Relaxed structures from a DFT study of these cases:
- the reaction Hf* + Hacnac(g) → Hf(acnac)* + H* (on O) (acnac = 4-iminopent-2-en-2-olate) at a top Hf atom (originally bonded to 5 O) on bare amorphous HfO2
- a top Hf atom (originally bonded to 5 O) carrying 1 acnac (the surface has 1 H on its O atoms; acnac = 4-iminopent-2-en-2-olate) on bare amorphous HfO2

They can include metastable forms and reference structures, such as a clean host or a free molecule. Learned potentials proposed many of the starting structures, and made any amorphous part.

A slab (C5H15Hf28NO60), relaxed in r2SCAN+rVV10 with the first 49 atoms held:
109
Lattice="11.0452 0 0 -0.3012 10.8186 0 0 0 30" pbc="T T F"
H 3.936 6.808 6
O 4.147 7.473 6.655
H 0.503 1.544 7.021
H 2.618 3.776 7.005
O 1.034 0.885 7.479
O 1.971 3.436 7.627
H 6.892 8.544 7.691
O 1.544 9.102 7.87
O 9.528 8.735 8.066
Hf 3.057 7.979 8.209
H 4.377 10.627 8.22
O 2.018 6.307 8.3
O 4.565 9.685 8.312
O 6.901 8.257 8.61
Hf -0.088 9.996 8.559
O 10.165 4.413 8.75
Hf 2.333 1.742 8.914
O 4.261 1.958 8.916
Hf 1.026 4.792 8.981
H 6.879 6.044 8.958
O 9.872 0.572 9.287
O 6.962 5.309 9.578
O 7.571 2.533 9.751
Hf 8.725 8.243 9.782
O 1.72 0.124 9.932
Hf 5.617 9.168 10.042
O 1.548 3.061 10.13
Hf 8.717 4.309 10.109
O 3.958 7.954 10.117
Hf 5.618 2.347 10.356
O 9.403 6.454 10.389
O 10.53 9.066 10.431
O 5.564 0.263 10.567
Hf 8.797 1.012 10.78
O 7.66 9.826 10.836
O 0.983 5.385 10.872
O 5.046 4.194 10.951
O 6.887 7.56 10.973
O 9.74 2.813 11.216
Hf 6.206 5.764 11.69
O 1.466 8.172 11.661
Hf 0.733 10.249 11.7
Hf -0.152 6.857 11.828
Hf 0.517 3.438 11.92
O 7.726 4.499 11.956
O 4.279 2.079 12.061
O 6.846 1.814 12.203
Hf 3.387 7.977 12.179
O 5.192 9.052 12.168
O 9.938 0.187 12.285
O 4.178 6.132 12.32
O 0.995 1.486 12.364
O 2.814 10.195 12.54
Hf 5.137 0.288 12.642
O 10.321 5.061 12.614
Hf 7.396 8.723 12.742
Hf 4.022 3.956 12.75
O 9.416 8.087 12.845
O 2.059 4.08 13.129
O 6.775 6.896 13.408
Hf 7.482 3.13 13.615
O 5.773 4.441 13.643
O 6.689 10.451 13.566
O 0.469 9.934 13.717
Hf 10.755 1.049 14.018
O 0.476 6.857 13.987
O -0.064 3.129 14.135
O 3.008 8.123 14.241
O 8.752 1.664 14.4
O 4.478 0.19 14.54
O 3.852 2.839 14.601
Hf 10.406 5.168 14.609
O 8.403 4.722 14.694
Hf 2.295 10.057 14.747
Hf 10.294 8.556 14.808
Hf 1.93 3.272 14.99
O 7.913 8.667 14.952
O 1.532 1.255 15.112
O 6.341 2.554 15.205
Hf 7.595 6.545 15.184
O 3.387 5.231 15.277
Hf 7.668 10.773 15.257
O 9.687 10.452 15.431
Hf 2.068 6.803 15.647
O 9.579 6.796 15.685
Hf 5.079 4.273 15.752
O 0.932 4.866 15.815
O 1.034 8.72 15.837
Hf 5 1.27 16.169
O 6.235 5.827 16.343
H 4.657 7.459 16.435
O 6.631 0.236 16.653
O 3.118 10.711 16.695
N 3.743 7.524 16.875
O 4.553 2.961 17.14
H 2.586 10.558 17.481
O 1.318 6.742 17.583
H 5.541 9.269 17.996
C 3.817 8.005 18.092
H 5.854 7.615 18.53
C 1.498 7.445 18.644
C 5.152 8.45 18.608
C 2.683 8.098 18.931
H 10.53 7.926 19.087
C 0.341 7.471 19.592
H 5.103 8.774 19.646
H 0.054 6.448 19.841
H 2.79 8.579 19.893
H 0.56 8.024 20.502

A slab (C5H15Hf28NO60), relaxed in r2SCAN+rVV10 with the first 49 atoms held:
109
Lattice="11.0452 0 0 -0.3012 10.8186 0 0 0 30" pbc="T T F"
H 3.936 6.808 6
O 4.147 7.473 6.655
H 0.503 1.544 7.021
H 2.618 3.776 7.005
O 1.034 0.885 7.479
O 1.971 3.436 7.627
H 6.892 8.544 7.691
O 1.544 9.102 7.87
O 9.528 8.735 8.066
Hf 3.057 7.979 8.209
H 4.377 10.627 8.22
O 2.018 6.307 8.3
O 4.565 9.685 8.312
O 6.901 8.257 8.61
Hf -0.088 9.996 8.559
O 10.165 4.413 8.75
Hf 2.333 1.742 8.914
O 4.261 1.958 8.916
Hf 1.026 4.792 8.981
H 6.879 6.044 8.958
O 9.872 0.572 9.287
O 6.962 5.309 9.578
O 7.571 2.533 9.751
Hf 8.725 8.243 9.782
O 1.72 0.124 9.932
Hf 5.617 9.168 10.042
O 1.548 3.061 10.13
Hf 8.717 4.309 10.109
O 3.958 7.954 10.117
Hf 5.618 2.347 10.356
O 9.403 6.454 10.389
O 10.53 9.066 10.431
O 5.564 0.263 10.567
Hf 8.797 1.012 10.78
O 7.66 9.826 10.836
O 0.983 5.385 10.872
O 5.046 4.194 10.951
O 6.887 7.56 10.973
O 9.74 2.813 11.216
Hf 6.206 5.764 11.69
O 1.466 8.172 11.661
Hf 0.733 10.249 11.7
Hf -0.152 6.857 11.828
Hf 0.517 3.438 11.92
O 7.726 4.499 11.956
O 4.279 2.079 12.061
O 6.846 1.814 12.203
Hf 3.387 7.977 12.179
O 5.192 9.052 12.168
O 9.942 0.189 12.286
O 4.175 6.132 12.322
O 0.997 1.489 12.367
O 2.813 10.198 12.536
Hf 5.137 0.287 12.641
O 10.316 5.059 12.603
Hf 4.019 3.953 12.748
Hf 7.394 8.718 12.746
O 9.417 8.085 12.847
O 2.054 4.09 13.134
O 6.774 6.893 13.414
Hf 7.476 3.131 13.615
O 5.766 4.442 13.644
O 6.689 10.449 13.566
O 0.469 9.934 13.72
Hf 10.758 1.053 14.021
O 0.474 6.853 13.989
O -0.064 3.135 14.14
O 2.995 8.13 14.232
O 8.753 1.669 14.399
O 4.473 0.188 14.538
O 3.845 2.836 14.592
Hf 10.395 5.167 14.594
O 8.4 4.729 14.684
Hf 2.295 10.052 14.747
Hf 10.289 8.555 14.809
Hf 1.931 3.284 14.997
O 7.921 8.668 14.954
O 1.533 1.264 15.119
O 6.334 2.555 15.204
Hf 7.582 6.544 15.202
O 3.361 5.202 15.307
Hf 7.672 10.775 15.254
O 9.691 10.455 15.431
Hf 2.084 6.803 15.64
O 9.576 6.79 15.702
Hf 5.076 4.265 15.761
O 0.906 4.88 15.831
O 1.026 8.707 15.842
Hf 4.999 1.262 16.167
O 6.275 5.758 16.371
O 6.642 0.252 16.65
O 3.126 10.684 16.694
O 3.629 7.519 16.832
O 4.538 2.945 17.14
H 2.597 10.542 17.484
H 5.507 9.177 17.636
N 1.268 6.673 17.701
H 0.391 6.166 17.766
C 3.822 7.934 18.035
H 5.88 7.55 18.203
C 5.206 8.4 18.341
C 1.612 7.23 18.835
C 2.84 7.905 19.009
H 5.299 8.776 19.358
H 10.847 6.563 19.798
C 0.71 7.119 20.03
H 3.079 8.279 19.995
H 0.43 8.116 20.377
H 1.227 6.625 20.855

A slab (C5H15Hf28NO60), relaxed in r2SCAN+rVV10 with the first 49 atoms held:
109
Lattice="11.0452 0 0 -0.3012 10.8186 0 0 0 30" pbc="T T F"
H 3.936 6.808 6
O 4.147 7.473 6.655
H 0.503 1.544 7.021
H 2.618 3.776 7.005
O 1.034 0.885 7.479
O 1.971 3.436 7.627
H 6.892 8.544 7.691
O 1.544 9.102 7.87
O 9.528 8.735 8.066
Hf 3.057 7.979 8.209
H 4.377 10.627 8.22
O 2.018 6.307 8.3
O 4.565 9.685 8.312
O 6.901 8.257 8.61
Hf -0.088 9.996 8.559
O 10.165 4.413 8.75
Hf 2.333 1.742 8.914
O 4.261 1.958 8.916
Hf 1.026 4.792 8.981
H 6.879 6.044 8.958
O 9.872 0.572 9.287
O 6.962 5.309 9.578
O 7.571 2.533 9.751
Hf 8.725 8.243 9.782
O 1.72 0.124 9.932
Hf 5.617 9.168 10.042
O 1.548 3.061 10.13
Hf 8.717 4.309 10.109
O 3.958 7.954 10.117
Hf 5.618 2.347 10.356
O 9.403 6.454 10.389
O 10.53 9.066 10.431
O 5.564 0.263 10.567
Hf 8.797 1.012 10.78
O 7.66 9.826 10.836
O 0.983 5.385 10.872
O 5.046 4.194 10.951
O 6.887 7.56 10.973
O 9.74 2.813 11.216
Hf 6.206 5.764 11.69
O 1.466 8.172 11.661
Hf 0.733 10.249 11.7
Hf -0.152 6.857 11.828
Hf 0.517 3.438 11.92
O 7.726 4.499 11.956
O 4.279 2.079 12.061
O 6.846 1.814 12.203
Hf 3.387 7.977 12.179
O 5.192 9.052 12.168
O 9.937 0.176 12.283
O 4.159 6.128 12.328
O 0.98 1.487 12.361
O 10.297 5.041 12.583
O 2.804 10.2 12.555
Hf 5.142 0.293 12.654
Hf 7.388 8.721 12.741
Hf 3.989 3.947 12.776
O 9.405 8.083 12.837
O 2.035 4.089 13.18
O 6.762 6.895 13.413
Hf 7.48 3.118 13.599
O 6.686 10.45 13.565
O 5.76 4.424 13.652
O 0.464 9.902 13.715
O 0.456 6.866 13.911
Hf 10.75 1.043 14.01
O -0.081 3.121 14.216
O 3.061 8.126 14.248
O 8.762 1.659 14.385
O 4.474 0.169 14.554
Hf 10.348 5.147 14.562
O 3.811 2.87 14.689
O 8.359 4.717 14.708
Hf 2.284 10.094 14.75
Hf 10.268 8.555 14.792
O 7.925 8.676 14.94
O 1.535 1.182 15.074
O 6.33 2.46 15.118
Hf 1.896 3.238 15.155
Hf 7.57 6.558 15.201
O 3.479 5.329 15.34
Hf 7.672 10.779 15.251
Hf 2.037 6.738 15.399
O 9.694 10.448 15.435
O 0.891 5.035 15.732
O 9.569 6.791 15.653
Hf 5.128 4.259 15.769
O 1.048 8.624 15.836
Hf 5.053 1.247 16.203
O 6.261 5.805 16.378
O 6.659 0.196 16.671
O 3.086 10.737 16.73
O 4.856 2.937 17.214
O 2.095 3.268 17.185
H 2.709 0.117 17.382
N 2.356 6.858 17.562
H 2.371 7.859 17.747
C 2.313 3.575 18.408
C 2.571 6.204 18.683
C 2.534 4.815 19.001
H 1.528 1.707 19.062
H 3.294 1.845 19.108
C 2.357 2.372 19.312
H 2.971 8.106 19.645
C 2.875 7.051 19.9
H 2.727 4.683 20.058
H 2.319 2.62 20.37
H 3.805 6.719 20.364
H 2.083 6.938 20.644

A slab (C5H15Hf28NO60), relaxed in r2SCAN+rVV10 with the first 49 atoms held:
109
Lattice="11.0452 0 0 -0.3012 10.8186 0 0 0 30" pbc="T T F"
H 3.936 6.808 6
O 4.147 7.473 6.655
H 0.503 1.544 7.021
H 2.618 3.776 7.005
O 1.034 0.885 7.479
O 1.971 3.436 7.627
H 6.892 8.544 7.691
O 1.544 9.102 7.87
O 9.528 8.735 8.066
Hf 3.057 7.979 8.209
H 4.377 10.627 8.22
O 2.018 6.307 8.3
O 4.565 9.685 8.312
O 6.901 8.257 8.61
Hf -0.088 9.996 8.559
O 10.165 4.413 8.75
Hf 2.333 1.742 8.914
O 4.261 1.958 8.916
Hf 1.026 4.792 8.981
H 6.879 6.044 8.958
O 9.872 0.572 9.287
O 6.962 5.309 9.578
O 7.571 2.533 9.751
Hf 8.725 8.243 9.782
O 1.72 0.124 9.932
Hf 5.617 9.168 10.042
O 1.548 3.061 10.13
Hf 8.717 4.309 10.109
O 3.958 7.954 10.117
Hf 5.618 2.347 10.356
O 9.403 6.454 10.389
O 10.53 9.066 10.431
O 5.564 0.263 10.567
Hf 8.797 1.012 10.78
O 7.66 9.826 10.836
O 0.983 5.385 10.872
O 5.046 4.194 10.951
O 6.887 7.56 10.973
O 9.74 2.813 11.216
Hf 6.206 5.764 11.69
O 1.466 8.172 11.661
Hf 0.733 10.249 11.7
Hf -0.152 6.857 11.828
Hf 0.517 3.438 11.92
O 7.726 4.499 11.956
O 4.279 2.079 12.061
O 6.846 1.814 12.203
Hf 3.387 7.977 12.179
O 5.192 9.052 12.168
O 9.935 0.171 12.287
O 4.166 6.133 12.32
O 0.98 1.482 12.363
O 10.298 5.047 12.588
O 2.806 10.196 12.555
Hf 5.135 0.295 12.651
Hf 7.387 8.721 12.743
Hf 3.99 3.959 12.781
O 9.411 8.077 12.842
O 2.031 4.086 13.153
O 6.766 6.894 13.413
Hf 7.482 3.118 13.599
O 5.772 4.416 13.646
O 6.678 10.445 13.575
O 0.469 9.9 13.719
O 0.477 6.857 13.921
Hf 10.751 1.038 14.012
O -0.084 3.116 14.197
O 3.073 8.137 14.254
O 8.76 1.652 14.39
O 4.456 0.204 14.551
Hf 10.356 5.146 14.565
O 3.804 2.851 14.677
O 8.369 4.714 14.706
Hf 10.275 8.549 14.794
Hf 2.288 10.086 14.755
O 7.931 8.669 14.941
O 1.535 1.189 15.087
O 6.333 2.483 15.141
Hf 1.888 3.243 15.12
O 3.489 5.309 15.185
Hf 7.572 6.549 15.2
Hf 7.681 10.769 15.255
Hf 2.058 6.742 15.406
O 9.702 10.441 15.439
O 0.909 5.002 15.724
O 9.576 6.785 15.66
Hf 5.108 4.255 15.753
O 1.047 8.615 15.843
Hf 5.066 1.244 16.202
O 6.25 5.795 16.361
O 6.678 0.208 16.677
O 3.124 10.689 16.722
O 4.785 2.931 17.2
N 1.969 3.089 17.335
O 2.364 6.511 17.411
H 2.255 2.119 17.473
H 2.689 10.412 17.531
C 1.592 6.204 18.404
H 0.578 8.06 18.438
C 1.668 3.603 18.503
C 1.289 4.935 18.86
C 1.064 7.393 19.155
H 1.363 1.662 19.4
H 1.905 7.945 19.583
C 1.739 2.65 19.674
H 0.76 4.961 19.805
H 0.368 7.125 19.947
H 2.792 2.545 19.952
H 1.197 3.01 20.545
